Relaxed crystal structures

Ir2AsPS2 (P21), relaxed in r2SCAN:
{"group": "P2_1", "cell": {"a": 5.754, "b": 5.731, "c": 5.74, "beta": 90.71}, "sites": [["Ir", "2a", 0.2415, -0.0123, 0.9976], ["Ir", "2a", 0.7464, 0, 0.5098], ["As", "2a", 0.87, 0.6121, 0.6172], ["S", "2a", 0.6365, 0.3841, 0.3873], ["P", "2a", 0.1369, 0.6071, 0.1116], ["S", "2a", 0.359, 0.3858, 0.89]]}

Si2AsPH2 (P21), relaxed in r2SCAN:
{"group": "P2_1", "cell": {"a": 5.847, "b": 5.845, "c": 5.844, "beta": 91.98}, "sites": [["Si", "2a", 0.0869, 0.085, 0.8451], ["Si", "2a", 0.4021, 0.8994, 0.34], ["As", "2a", 0.5335, 0.5211, 0.2747], ["P", "2a", 0.9632, 0.4511, 0.795], ["H", "2a", 0.94, 0.9431, 0.6894], ["H", "2a", 0.5482, 0.0496, 0.2025]]}

Si2AsPH2 (Pm), relaxed in r2SCAN:
{"group": "Pm", "cell": {"a": 6.219, "b": 3.59, "c": 5.299, "beta": 89.99}, "sites": [["Si", "1a", 0, 0, 0.22], ["Si", "1b", 0.4931, 0.5, 0.2211], ["P", "1a", 0.3294, 0, 0.0443], ["As", "1b", 0.8303, 0.5, 1.0145], ["H", "1a", -0.007, 0, 0.5007], ["H", "1b", 0.4997, 0.5, 0.5018]]}

AsPS4 (Cc), relaxed in r2SCAN:
{"group": "Cc", "cell": {"a": 8.378, "b": 8.694, "c": 10.743, "beta": 113.39}, "sites": [["P", "4a", 0.221, 0.8599, 0.162], ["As", "4a", 0.0757, 0.8648, 0.8096], ["S", "4a", -0.0098, 0.8742, -0.0133], ["S", "4a", 0.1054, 0.8733, 0.3042], ["S", "4a", 0.2877, 0.6273, 0.1626], ["S", "4a", 0.4064, 0.0028, 0.1857]]}

Si5As2P2H8 (C2), relaxed in r2SCAN:
{"group": "I2", "cell": {"a": 7.727, "b": 9.36, "c": 7.783, "beta": 89.91}, "sites": [["Si", "2b", 0, 0.25, 0.5], ["As", "4c", -0.0119, 0.151, 0.219], ["P", "4c", 0.2344, 0.8532, 0.0109], ["Si", "4c", 0.2606, 0.0379, 0.1936], ["Si", "4c", 0.8012, 0.9537, 0.2504], ["H", "4c", 0.3836, 0.1497, 0.1354], ["H", "4c", 0.3211, 0.9756, 0.3579], ["H", "4c", 0.8698, 0.8411, 0.366], ["H", "4c", 0.6391, 0.0128, 0.3234]]}
